Relaxed point defects in Be2SSe (P3m1)

Each is one defect in a periodic cell, named by the atoms that it adds and removes. Nearby atoms may have rearranged, and its site needn't be the most stable one. Unless it was free, the lattice is the bulk crystal's, which may come from another functional.

One interstitial S atom (Be54S28Se27, charge -1, atomic moments summing to 0.6 μB), relaxed in r2SCAN:
109
Lattice="10.6194 0 0 5.3097 9.1966 0 0 0 17.496" pbc="T T T"
Be 7.106 2.047 0.01
Be 10.648 2.039 0.016
Be 8.861 5.115 0.01
Be 7.072 8.182 -0.001
Be 14.165 8.183 -0.001
S 4.135 2.51 1.687
S 7.187 2.045 2.105
S 10.617 2.037 2.123
S 8.886 5.123 2.117
S 12.408 5.113 2.085
S 5.385 5.213 2.084
S 7.001 8.083 2.089
S 10.634 8.173 2.082
S 14.153 8.18 2.109
Be 3.639 4.218 2.72
Be 5.305 1.03 2.804
Be 8.863 1.048 2.8
Be 7.127 4.09 2.786
Be 10.647 4.079 2.812
Be 5.293 7.141 2.799
Be 8.838 7.193 2.806
Be 12.384 7.154 2.77
Be 1.378 0.754 3.048
S 3.234 1.15 3.492
S 8.789 1.001 4.929
S 3.565 4.1 4.856
S 7.108 4.1 4.917
S 10.613 4.063 4.929
S 5.244 7.056 4.927
S 12.377 7.114 4.902
S 8.828 7.188 4.929
S 5.564 1.015 4.989
S 1.281 0.776 5.144
Be 3.658 1.99 5.315
Be 5.291 5.06 5.585
Be 8.859 5.139 5.582
Be 12.399 5.07 5.575
Be 14.132 8.144 5.598
Be 10.644 8.186 5.598
Be 10.434 2.019 5.702
Be 7.159 2.063 5.654
Be 6.952 8.049 5.682
S 3.518 1.996 7.607
S 5.298 5.07 7.72
S 8.847 5.105 7.721
S 12.388 5.082 7.707
S 10.615 8.154 7.726
S 14.15 8.161 7.727
S 7.088 2.05 7.768
S 10.569 2.054 7.797
S 7.06 8.107 7.783
Be 1.766 1.005 8.342
Be 5.284 1.024 8.347
Be 3.534 4.023 8.339
Be 8.834 1.013 8.425
Be 7.084 4.087 8.393
Be 10.609 4.091 8.399
Be 5.29 7.114 8.401
Be 8.851 7.132 8.399
Be 12.39 7.136 8.37
Se 1.772 1.017 10.617
Se 5.312 1.021 10.617
Se 3.54 4.073 10.609
Se 7.092 4.093 10.639
Se 10.617 4.089 10.645
Se 5.304 7.146 10.646
Se 8.853 7.146 10.647
Se 12.394 7.147 10.621
Se 8.853 1.011 10.662
Be 3.536 2.031 11.406
Be 7.078 2.042 11.414
Be 10.627 2.037 11.426
Be 5.308 5.096 11.404
Be 8.852 5.107 11.444
Be 12.388 5.103 11.403
Be 7.077 8.173 11.42
Be 10.621 8.169 11.406
Be 14.151 8.161 11.431
Se 3.548 2.045 13.636
Se 7.096 2.049 13.641
Se 5.326 5.116 13.628
Se 12.38 5.116 13.629
Se 10.621 8.166 13.635
Se 10.633 2.04 13.665
Se 8.852 5.109 13.678
Se 7.084 8.184 13.658
Se 14.158 8.174 13.659
Be 5.339 1.016 14.404
Be 3.546 4.12 14.378
Be 5.316 7.16 14.438
Be 12.393 7.156 14.444
Be 1.789 1.03 14.471
Be 8.864 1.026 14.454
Be 7.083 4.089 14.458
Be 10.63 4.088 14.456
Be 8.854 7.162 14.456
Se 5.375 1.007 16.597
Se 3.55 4.178 16.565
Se 1.813 1.044 16.71
Se 8.884 1.032 16.681
Se 7.093 4.097 16.687
Se 10.632 4.09 16.69
Se 5.319 7.181 16.656
Se 8.855 7.163 16.688
Se 12.397 7.166 16.671
Be 3.632 2.124 17.304
Be 5.322 5.135 17.476
Be 12.399 5.118 17.475
Be 10.626 8.186 17.481

One interstitial Se atom (Be54S27Se28, charge -2), loosely relaxed in r2SCAN:
109
Lattice="10.6194 0 0 5.3097 9.1966 0 0 0 17.496" pbc="T T T"
S 8.841 5.103 2.049
S 12.403 5.109 2.05
S 3.545 2.044 2.092
S 7.083 2.046 2.092
S 10.628 2.042 2.085
S 5.308 5.111 2.096
S 7.077 8.168 2.088
S 10.618 8.184 2.055
S 14.159 8.182 2.089
Be 10.627 4.114 2.734
Be 8.868 7.143 2.747
Be 12.378 7.15 2.747
Be 1.787 1.013 2.813
Be 5.318 1.025 2.792
Be 8.858 1.035 2.819
Be 3.543 4.091 2.797
Be 7.083 4.092 2.792
Be 5.304 7.157 2.823
S 10.639 4.15 4.793
S 8.892 7.119 4.815
S 12.354 7.149 4.813
S 1.805 0.991 4.896
S 5.326 1.02 4.892
S 8.874 1.056 4.907
S 3.54 4.093 4.898
S 7.088 4.097 4.893
S 5.288 7.161 4.913
Be 3.538 2.035 5.601
Be 7.104 2.038 5.595
Be 10.705 2.132 5.58
Be 5.31 5.133 5.599
Be 8.884 5.101 5.565
Be 12.379 5.143 5.581
Be 7.131 8.076 5.622
Be 10.61 8.148 5.574
Be 14.06 8.197 5.618
S 11.019 2.662 7.474
S 7.457 7.718 7.58
S 13.554 8.105 7.568
S 7.078 2.045 7.706
S 3.585 2.06 7.708
S 8.906 4.997 7.687
S 5.327 5.123 7.706
S 12.454 5.233 7.704
S 10.515 8.169 7.692
Se 10.604 0.058 7.899
Be 5.305 1.023 8.344
Be 1.632 1.318 8.347
Be 3.568 4.126 8.345
Be 7.095 4.071 8.348
Be 8.649 0.721 8.371
Be 10.717 4.318 8.361
Be 9.016 6.949 8.368
Be 12.151 7.123 8.389
Be 5.641 7.196 8.35
Se 5.306 1.018 10.627
Se 8.809 1.018 10.629
Se 1.795 1.065 10.617
Se 3.554 4.108 10.627
Se 7.095 4.079 10.627
Se 10.632 4.107 10.633
Se 5.342 7.133 10.619
Se 8.879 7.131 10.64
Se 12.37 7.148 10.652
Be 10.61 2.032 11.346
Be 7.089 8.19 11.345
Be 7.069 2.03 11.417
Be 3.54 2.06 11.405
Be 5.331 5.115 11.406
Be 8.86 5.102 11.419
Be 12.389 5.108 11.42
Be 10.618 8.169 11.427
Be 14.171 8.165 11.357
Se 10.613 2.038 13.63
Se 7.085 8.181 13.629
Se 14.164 8.165 13.634
Se 3.544 2.048 13.657
Se 7.074 2.041 13.665
Se 5.315 5.105 13.659
Se 8.849 5.104 13.664
Se 12.392 5.104 13.666
Se 10.62 8.176 13.67
Be 1.771 1.026 14.423
Be 5.311 1.028 14.447
Be 8.856 1.016 14.426
Be 3.551 4.089 14.442
Be 7.082 4.085 14.443
Be 10.623 4.077 14.431
Be 5.321 7.161 14.425
Be 8.847 7.16 14.432
Be 12.402 7.157 14.434
Se 1.778 1.026 16.667
Se 5.317 1.033 16.677
Se 8.858 1.027 16.67
Se 3.555 4.09 16.673
Se 7.08 4.09 16.674
Se 10.628 4.085 16.664
Se 5.318 7.159 16.669
Se 8.851 7.16 16.665
Se 12.401 7.161 16.667
Be 3.541 2.045 17.491
Be 7.086 2.045 17.491
Be 10.626 2.039 17.488
Be 5.313 5.116 17.493
Be 8.849 5.108 17.46
Be 12.398 5.109 17.461
Be 7.078 8.177 17.489
Be 10.621 8.18 17.465
Be 14.167 8.181 17.489

One interstitial Se atom (Be54S27Se28, charge -1, atomic moments summing to 0.7 μB), relaxed in r2SCAN:
109
Lattice="10.6194 0 0 5.3097 9.1966 0 0 0 17.496" pbc="T T T"
S 3.552 2.048 2.082
S 7.084 2.047 2.086
S 10.629 2.044 2.08
S 5.31 5.118 2.101
S 8.839 5.111 2.052
S 12.406 5.114 2.057
S 7.08 8.168 2.082
S 10.621 8.177 2.068
S 14.165 8.183 2.093
Be 10.626 4.121 2.714
Be 1.798 1.014 2.771
Be 5.323 1.023 2.775
Be 8.856 1.036 2.799
Be 3.547 4.093 2.789
Be 7.083 4.092 2.779
Be 8.861 7.149 2.753
Be 5.312 7.167 2.815
Be 12.391 7.157 2.756
S 10.634 4.164 4.782
S 8.883 7.136 4.848
S 12.384 7.16 4.847
S 1.834 0.997 4.86
S 5.343 1.017 4.882
S 8.879 1.054 4.904
S 3.549 4.097 4.903
S 7.09 4.094 4.892
S 5.314 7.176 4.932
Be 10.719 2.127 5.504
Be 3.575 2.039 5.59
Be 7.109 2.036 5.575
Be 5.32 5.128 5.598
Be 8.875 5.105 5.551
Be 12.385 5.135 5.576
Be 7.146 8.144 5.613
Be 10.63 8.155 5.568
Be 14.11 8.184 5.629
S 11.285 2.646 7.379
S 3.687 2.049 7.705
S 7.079 2.034 7.7
S 8.886 5.047 7.681
S 5.346 5.152 7.706
S 12.433 5.189 7.713
S 13.79 7.937 7.697
S 7.39 8.007 7.682
S 10.603 8.161 7.694
Se 10.444 0.396 7.806
Be 1.892 1.008 8.336
Be 5.382 7.335 8.328
Be 5.352 1.015 8.366
Be 3.593 4.121 8.353
Be 7.092 4.089 8.367
Be 10.678 4.232 8.374
Be 8.977 7.04 8.362
Be 12.198 7.076 8.445
Be 8.508 0.724 8.471
Se 1.795 1.031 10.598
Se 5.299 1.004 10.635
Se 3.542 4.094 10.617
Se 7.075 4.081 10.625
Se 10.611 4.066 10.616
Se 8.861 7.122 10.632
Se 5.305 7.178 10.599
Se 8.763 0.998 10.676
Se 12.348 7.122 10.678
Be 10.599 2 11.34
Be 3.535 2.046 11.406
Be 7.033 2.04 11.45
Be 5.306 5.131 11.382
Be 8.847 5.089 11.415
Be 12.372 5.074 11.424
Be 14.136 8.148 11.414
Be 7.079 8.176 11.37
Be 10.595 8.158 11.443
Se 3.533 2.039 13.65
Se 10.603 2.022 13.615
Se 5.304 5.111 13.635
Se 7.071 8.167 13.631
Se 7.059 2.041 13.676
Se 8.842 5.095 13.653
Se 12.379 5.089 13.661
Se 10.608 8.17 13.672
Se 14.147 8.157 13.656
Be 1.761 1.017 14.418
Be 8.844 1.013 14.432
Be 3.545 4.085 14.432
Be 7.068 4.091 14.439
Be 10.612 4.063 14.427
Be 8.838 7.148 14.431
Be 12.385 7.142 14.441
Be 5.309 7.152 14.433
Be 5.298 1.021 14.451
Se 1.775 1.023 16.66
Se 5.312 1.026 16.677
Se 8.853 1.025 16.67
Se 3.551 4.09 16.664
Se 7.075 4.092 16.669
Se 10.624 4.084 16.66
Se 5.314 7.156 16.67
Se 8.849 7.157 16.661
Se 12.395 7.156 16.669
Be 3.539 2.046 17.477
Be 7.081 2.045 17.479
Be 10.622 2.038 17.477
Be 5.309 5.114 17.489
Be 8.844 5.108 17.455
Be 12.396 5.106 17.46
Be 7.077 8.173 17.476
Be 10.617 8.172 17.468
Be 14.163 8.177 17.484

One interstitial Be atom (Be55S27Se27, charge +2), loosely relaxed in r2SCAN:
109
Lattice="10.6194 0 0 5.3097 9.1966 0 0 0 17.496" pbc="T T T"
Be 3.569 2.061 0.035
Be 10.575 2.063 0.035
Be 8.839 5.102 0
Be 12.383 5.111 0.005
Be 7.075 8.125 0.035
Be 10.617 8.168 0.005
Be 14.151 8.17 0.004
S 3.539 2.042 2.117
S 7.069 2.036 2.093
S 10.6 2.042 2.117
S 5.299 5.102 2.093
S 8.838 5.101 2.095
S 12.379 5.102 2.098
S 7.069 8.156 2.117
S 10.609 8.167 2.098
S 14.15 8.168 2.097
Be 1.763 1.018 2.78
Be 5.312 1.014 2.783
Be 8.833 1.015 2.783
Be 3.534 4.092 2.783
Be 7.071 4.082 2.779
Be 10.61 4.092 2.783
Be 5.296 7.142 2.783
Be 8.849 7.142 2.783
Be 12.383 7.149 2.778
S 1.765 1.019 4.901
S 5.309 1.017 4.897
S 8.839 1.018 4.897
S 3.535 4.09 4.897
S 7.073 4.084 4.897
S 10.613 4.091 4.897
S 5.3 7.147 4.897
S 8.848 7.147 4.897
S 12.384 7.151 4.896
Be 3.546 2.047 5.544
Be 10.595 2.047 5.543
Be 7.071 8.151 5.543
Be 7.07 2.04 5.569
Be 5.302 5.102 5.569
Be 8.837 5.102 5.568
Be 12.38 5.108 5.566
Be 10.614 8.167 5.567
Be 14.148 8.168 5.567
S 3.538 2.042 7.688
S 7.068 2.036 7.702
S 10.597 2.043 7.687
S 5.298 5.101 7.702
S 8.836 5.1 7.701
S 12.378 5.106 7.699
S 7.069 8.154 7.687
S 10.611 8.165 7.699
S 14.147 8.166 7.699
Be 1.761 1.016 8.03
Be 5.314 1.005 8.342
Be 8.829 1.006 8.342
Be 3.527 4.1 8.342
Be 10.615 4.101 8.34
Be 5.286 7.143 8.342
Be 8.859 7.142 8.34
Be 7.07 4.082 8.36
Be 12.383 7.149 8.351
Se 1.764 1.018 10.589
Se 5.318 1.009 10.614
Se 8.831 1.013 10.613
Se 3.532 4.102 10.613
Se 7.074 4.084 10.622
Se 10.617 4.106 10.612
Se 5.291 7.142 10.613
Se 8.863 7.142 10.612
Se 12.387 7.154 10.611
Be 3.597 2.077 11.332
Be 10.542 2.083 11.332
Be 7.075 8.085 11.333
Be 7.069 2.048 11.413
Be 5.31 5.096 11.413
Be 8.83 5.097 11.412
Be 12.381 5.12 11.406
Be 10.623 8.162 11.407
Be 14.144 8.165 11.406
Be 1.76 1.016 12.691
Se 12.378 5.119 13.644
Se 10.622 8.16 13.644
Se 14.144 8.165 13.643
Se 3.514 2.029 13.67
Se 7.068 2.039 13.653
Se 10.624 2.037 13.669
Se 5.303 5.098 13.653
Se 8.832 5.097 13.652
Se 7.076 8.179 13.669
Be 5.349 0.966 14.475
Be 8.802 0.972 14.476
Be 7.07 4.08 14.476
Be 3.511 4.151 14.475
Be 10.633 4.153 14.478
Be 5.243 7.135 14.476
Be 8.912 7.131 14.478
Be 12.389 7.154 14.471
Be 1.765 1.018 14.756
Se 5.304 1.018 16.679
Se 8.849 1.021 16.68
Se 3.533 4.087 16.679
Se 7.077 4.086 16.685
Se 10.619 4.089 16.682
Se 5.307 7.153 16.68
Se 8.85 7.153 16.682
Se 12.388 7.154 16.682
Se 1.766 1.02 16.83
Be 7.071 2.042 17.492
Be 5.305 5.102 17.493

S in place of one Be atom (Be53S28Se27, charge -2), loosely relaxed in r2SCAN:
108
Lattice="10.6194 0 0 5.3097 9.1966 0 0 0 17.496" pbc="T T T"
Be 3.552 2.038 0.003
Be 7.093 2.037 0.002
Be 10.634 2.034 0.019
Be 5.326 5.1 0.007
Be 8.869 5.096 0.013
Be 12.4 5.1 0.006
Be 7.094 8.162 0.005
Be 10.63 8.164 0
S 3.555 2.043 2.097
S 7.092 2.042 2.096
S 10.633 2.032 2.116
S 5.333 5.101 2.105
S 8.871 5.095 2.115
S 12.4 5.105 2.104
S 7.094 8.159 2.099
S 10.629 8.167 2.095
S 14.168 8.154 2.089
Be 1.795 1.008 2.811
Be 5.329 1.021 2.786
Be 8.852 0.998 2.805
Be 3.56 4.097 2.795
Be 7.105 4.082 2.82
Be 10.645 4.075 2.83
Be 5.324 7.15 2.803
Be 8.866 7.147 2.806
Be 12.401 7.155 2.797
S 1.839 1.002 4.876
S 5.34 1.024 4.872
S 8.853 0.998 4.865
S 3.569 4.122 4.884
S 7.116 4.09 4.923
S 10.67 4.123 4.93
S 5.318 7.163 4.895
S 8.876 7.155 4.895
S 12.398 7.179 4.894
Be 7.103 2.014 5.592
Be 3.598 2.071 5.582
Be 5.337 5.13 5.599
Be 8.885 5.136 5.647
Be 12.422 5.153 5.609
Be 7.098 8.159 5.648
Be 10.62 8.193 5.598
Be 14.157 8.207 5.582
Be 10.824 2.142 5.801
S 3.713 2.21 7.63
S 9.671 2.283 7.607
S 6.921 2.054 7.715
S 11.789 2.21 7.724
S 5.358 5.171 7.71
S 8.881 5.214 7.73
S 12.471 5.25 7.709
S 7.067 8.139 7.684
S 10.595 8.212 7.71
S 14.138 8.167 7.711
Be 7.126 4.138 8.348
Be 3.624 4.165 8.337
Be 8.77 7.201 8.333
Be 5.213 1.041 8.39
Be 10.839 3.99 8.366
Be 5.387 7.197 8.352
Be 12.387 7.209 8.365
Be 8.585 0.893 8.473
Se 10.649 4.049 10.623
Se 3.56 4.081 10.621
Se 7.1 4.076 10.625
Se 12.383 7.148 10.642
Se 5.32 7.155 10.641
Se 8.847 7.151 10.636
Se 1.789 0.983 10.684
Se 5.29 1.023 10.653
Se 8.832 0.988 10.684
Be 3.484 2.014 11.426
Be 7.065 2.027 11.42
Be 10.679 1.986 11.404
Be 5.318 5.106 11.398
Be 8.879 5.099 11.377
Be 12.4 5.083 11.394
Be 14.157 8.141 11.434
Be 7.087 8.198 11.448
Be 10.603 8.167 11.41
Se 3.544 2.035 13.691
Se 7.078 2.032 13.675
Se 10.616 2.023 13.678
Se 5.32 5.093 13.663
Se 8.863 5.091 13.652
Se 12.395 5.09 13.662
Se 7.085 8.15 13.704
Se 10.622 8.164 13.67
Se 14.163 8.152 13.684
Be 7.097 4.081 14.446
Be 10.628 4.067 14.448
Be 12.393 7.136 14.448
Be 1.775 1.01 14.457
Be 5.312 1.017 14.458
Be 8.857 1.012 14.457
Be 3.554 4.078 14.453
Be 5.323 7.134 14.461
Be 8.86 7.134 14.453
Se 1.785 1.015 16.7
Se 5.326 1.015 16.693
Se 8.867 1.015 16.695
Se 3.557 4.087 16.692
Se 7.101 4.085 16.689
Se 10.638 4.078 16.692
Se 5.326 7.144 16.694
Se 8.867 7.14 16.693
Se 12.401 7.144 16.687
Be 14.169 8.16 17.494

S in place of one Be atom (Be53S28Se27, charge -4), loosely relaxed in r2SCAN:
108
Lattice="10.6194 0 0 5.3097 9.1966 0 0 0 17.496" pbc="T T T"
Be 7.074 2.043 0.021
Be 5.299 5.11 0.018
Be 12.371 5.114 0.009
Be 10.582 8.182 0.041
Be 14.135 8.175 0.01
Be 10.627 2.026 0.05
Be 8.844 5.056 0.051
S 6.989 8.082 1.915
S 3.597 2.115 1.966
S 10.637 2.015 2.128
S 7.089 2.05 2.092
S 8.839 5.02 2.068
S 5.298 5.109 2.102
S 12.379 5.128 2.077
S 10.622 8.237 2.12
S 14.124 8.163 2.085
Be 1.803 0.973 2.523
Be 5.356 1.056 2.842
Be 3.523 4.103 2.773
Be 7.135 4.088 2.79
Be 10.578 4.128 2.819
Be 5.279 7.164 2.773
Be 12.364 7.159 2.813
Be 8.831 1.008 2.861
Be 8.784 7.85 3.165
S 2.69 0.321 4.169
S 10.655 4.186 4.83
S 5.433 1.025 4.929
S 8.77 0.978 4.886
S 3.524 4.064 4.872
S 7.098 4.095 4.903
S 12.429 7.139 4.906
S 5.291 7.221 4.876
S 9.026 7.006 5.01
Be 3.148 1.919 5.533
Be 7.126 1.995 5.546
Be 5.316 5.115 5.547
Be 8.968 5.061 5.527
Be 12.344 5.098 5.509
Be 14.12 8.223 5.525
Be 10.663 8.15 5.579
Be 6.74 8.744 5.597
S 1.089 1.56 5.914
S 3.598 2.049 7.721
S 7.049 2.053 7.727
S 5.293 5.12 7.706
S 8.83 5.115 7.724
S 12.372 5.095 7.7
S 7.048 8.146 7.713
S 14.135 8.176 7.711
Be 1.627 1.132 7.78
S 10.63 8.177 7.751
Be 3.53 4.059 8.337
Be 8.812 7.167 8.327
Be 5.301 1.041 8.383
S 10.461 2.109 8.433
Be 7.079 4.092 8.357
Be 10.572 4.187 8.447
Be 12.392 7.135 8.363
Be 5.309 7.18 8.353
Be 8.719 0.997 8.452
Be 10.59 2.042 10.502
Se 3.524 4.088 10.64
Se 7.075 4.085 10.646
Se 5.291 7.167 10.649
Se 8.814 7.165 10.646
Se 8.719 0.949 10.723
Se 1.829 0.99 10.706
Se 5.284 1.035 10.675
Se 10.614 4.219 10.72
Se 12.377 7.148 10.656
Be 5.291 5.111 11.398
Be 10.59 8.172 11.417
Be 3.496 2.04 11.464
Be 7.03 2.046 11.473
Be 8.818 5.139 11.462
Be 12.398 5.127 11.472
Be 14.128 8.138 11.475
Be 7.054 8.208 11.457
Se 5.295 5.102 13.644
Se 3.524 2.05 13.7
Se 7.06 2.044 13.701
Se 10.589 2.037 13.67
Se 8.829 5.102 13.696
Se 12.371 5.109 13.7
Se 7.059 8.164 13.698
Se 10.596 8.169 13.664
Se 14.129 8.169 13.701
Be 5.286 7.141 14.443
Be 5.296 1.023 14.462
Be 1.707 1.051 14.453
Be 8.88 1.05 14.483
Be 10.606 4.023 14.479
Be 3.534 4.1 14.455
Be 7.059 4.091 14.471
Be 8.835 7.146 14.474
Be 12.366 7.154 14.48
Se 5.267 7.136 16.644
Se 1.775 1.014 16.671
Se 5.319 1.012 16.67
Se 8.85 1.025 16.71
Se 3.535 4.12 16.659
Se 7.061 4.087 16.684
Se 10.623 4.068 16.7
Se 8.863 7.119 16.68
Se 12.359 7.167 16.699
Be 3.559 2.069 17.427
Be 7.062 8.118 17.393

S in place of one Be atom (Be53S28Se27, charge -1, atomic moments summing to 0.6 μB), loosely relaxed in r2SCAN:
108
Lattice="10.6194 0 0 5.3097 9.1966 0 0 0 17.496" pbc="T T T"
Be 3.533 2.047 0.006
Be 10.621 2.045 0.005
Be 8.848 5.112 -0.001
Be 7.079 8.184 0.01
S 3.53 2.046 2.113
S 10.613 2.044 2.113
S 7.069 2.053 2.091
S 5.309 5.113 2.102
S 8.843 5.113 2.102
S 12.383 5.112 2.098
S 7.074 8.186 2.118
S 10.614 8.174 2.093
S 14.15 8.17 2.09
Be 5.31 1.023 2.777
Be 8.832 1.019 2.766
Be 3.542 4.099 2.789
Be 7.08 4.096 2.799
Be 10.616 4.097 2.792
Be 5.307 7.161 2.795
Be 8.848 7.16 2.799
Be 12.384 7.158 2.786
Be 1.766 1.033 2.85
S 5.325 1.018 4.874
S 8.816 1.01 4.859
S 3.549 4.114 4.891
S 7.085 4.096 4.91
S 10.621 4.107 4.896
S 5.301 7.167 4.893
S 8.857 7.165 4.897
S 12.387 7.163 4.892
S 1.764 1.052 4.97
Be 7.07 2.039 5.584
Be 3.595 2.074 5.586
Be 10.54 2.056 5.554
Be 5.314 5.134 5.599
Be 8.854 5.132 5.613
Be 12.396 5.123 5.594
Be 10.615 8.178 5.597
Be 14.15 8.173 5.591
Be 7.076 8.148 5.662
S 3.915 2.211 7.646
S 10.146 2.175 7.609
S 7.064 2.046 7.703
S 8.871 5.14 7.717
S 5.346 5.155 7.71
S 12.42 5.154 7.697
S 7.081 8.037 7.685
S 10.617 8.178 7.711
S 14.147 8.159 7.707
S 1.668 1.967 8.124
Be 5.377 0.997 8.404
Be 8.729 0.955 8.41
Be 7.109 4.119 8.364
Be 10.664 4.069 8.382
Be 3.617 4.151 8.366
Be 5.379 7.164 8.355
Be 8.797 7.153 8.351
Be 12.388 7.161 8.351
Se 5.318 1.019 10.649
Se 8.851 1.012 10.648
Se 3.557 4.087 10.627
Se 7.091 4.085 10.629
Se 10.628 4.072 10.638
Se 12.392 7.148 10.626
Se 5.318 7.156 10.635
Se 8.856 7.153 10.634
Se 1.781 1.007 10.741
Be 3.53 2.04 11.43
Be 7.082 2.037 11.422
Be 10.639 2.027 11.436
Be 5.314 5.113 11.411
Be 8.861 5.11 11.407
Be 12.396 5.096 11.401
Be 7.085 8.159 11.432
Be 10.618 8.164 11.417
Be 14.161 8.159 11.419
Se 3.546 2.046 13.683
Se 7.078 2.042 13.667
Se 10.608 2.042 13.684
Se 5.31 5.108 13.662
Se 8.852 5.106 13.661
Se 12.389 5.101 13.657
Se 7.078 8.162 13.686
Se 10.616 8.172 13.665
Se 14.16 8.169 13.667
Be 1.773 1.022 14.449
Be 7.084 4.092 14.444
Be 12.391 7.15 14.44
Be 5.314 1.024 14.457
Be 8.848 1.021 14.457
Be 3.547 4.092 14.454
Be 10.621 4.089 14.454
Be 5.313 7.151 14.458
Be 8.853 7.151 14.456
Se 1.772 1.029 16.691
Se 5.31 1.028 16.692
Se 8.852 1.027 16.692
Se 3.543 4.095 16.692
Se 7.084 4.096 16.681
Se 10.622 4.093 16.691
Se 5.315 7.159 16.695
Se 8.85 7.158 16.693
Se 12.391 7.156 16.677
Be 7.076 2.05 17.487
Be 5.311 5.112 17.494
Be 12.388 5.113 17.492
Be 10.619 8.175 17.488
Be 14.155 8.173 17.487

S in place of one Be atom (Be53S28Se27, charge -3, atomic moments summing to 0.6 μB), loosely relaxed in r2SCAN:
108
Lattice="10.6194 0 0 5.3097 9.1966 0 0 0 17.496" pbc="T T T"
Be 5.317 5.123 0.001
Be 8.861 5.11 0.022
Be 12.388 5.119 0.014
Be 10.618 8.188 0.023
Be 14.154 8.18 0.002
Be 10.633 2.042 0.07
S 3.613 2.107 1.995
S 7.079 8.127 2.047
S 7.083 2.07 2.068
S 5.323 5.122 2.089
S 8.861 5.098 2.103
S 12.397 5.117 2.098
S 10.616 8.188 2.113
S 14.148 8.157 2.08
S 10.643 2.021 2.159
Be 1.878 1.013 2.656
Be 5.325 1.047 2.803
Be 8.807 1.002 2.82
Be 3.556 4.113 2.77
Be 7.099 4.094 2.804
Be 8.859 7.14 2.849
Be 5.305 7.162 2.782
Be 12.386 7.155 2.808
Be 10.636 4.094 2.879
S 2.545 0.744 4.499
S 8.573 0.903 4.807
S 5.417 1.048 4.901
S 3.561 4.114 4.871
S 7.095 4.103 4.906
S 10.641 4.144 4.906
S 5.255 7.138 4.875
S 8.881 7.077 4.915
S 12.368 7.122 4.908
Be 3.695 2.079 5.502
Be 8.942 5.106 5.549
Be 14.086 8.195 5.543
Be 7.097 2.038 5.564
Be 5.314 5.125 5.555
Be 12.32 5.098 5.551
Be 10.59 8.145 5.557
Be 6.803 8.43 5.649
S 11.215 1.071 5.865
Be 1.538 1.06 7.626
S 3.499 2.055 7.619
S 7.011 2.061 7.717
S 5.275 5.111 7.71
S 8.819 5.126 7.722
S 12.365 5.126 7.71
S 10.594 8.179 7.719
S 14.131 8.189 7.702
S 7.079 8.09 7.754
Be 3.501 4.071 8.34
Be 5.237 1.043 8.356
Be 8.717 1.018 8.433
S 10.475 2.138 8.352
Be 7.06 4.101 8.369
Be 8.821 7.146 8.394
Be 5.297 7.17 8.369
Be 12.386 7.167 8.368
Be 10.57 4.215 8.451
Be 10.622 2.053 10.443
Se 5.279 1.051 10.648
Se 3.524 4.092 10.631
Se 7.075 4.101 10.646
Se 1.84 0.996 10.678
Se 8.74 0.978 10.695
Se 10.615 4.223 10.711
Se 5.293 7.175 10.651
Se 8.825 7.169 10.671
Se 12.38 7.169 10.652
Be 5.29 5.122 11.404
Be 10.597 8.192 11.421
Be 3.492 2.047 11.464
Be 7.037 2.059 11.456
Be 8.824 5.14 11.472
Be 12.401 5.137 11.463
Be 7.055 8.224 11.459
Be 14.138 8.163 11.467
Se 3.532 2.059 13.702
Se 7.072 2.055 13.692
Se 10.606 2.053 13.679
Se 5.304 5.12 13.652
Se 8.843 5.116 13.703
Se 12.381 5.119 13.696
Se 7.07 8.184 13.703
Se 10.609 8.184 13.667
Se 14.146 8.185 13.7
Be 5.307 1.037 14.456
Be 1.718 1.064 14.469
Be 8.895 1.065 14.479
Be 10.618 4.037 14.483
Be 3.543 4.109 14.452
Be 7.073 4.103 14.46
Be 5.306 7.163 14.455
Be 8.841 7.164 14.468
Be 12.383 7.165 14.469
Se 1.783 1.034 16.704
Se 5.333 1.026 16.672
Se 8.865 1.035 16.714
Se 3.55 4.126 16.667
Se 7.087 4.108 16.684
Se 10.631 4.087 16.721
Se 5.308 7.162 16.674
Se 8.867 7.157 16.692
Se 12.384 7.166 16.694
Be 3.571 2.075 17.437
Be 7.087 2.059 17.492
Be 7.084 8.165 17.478
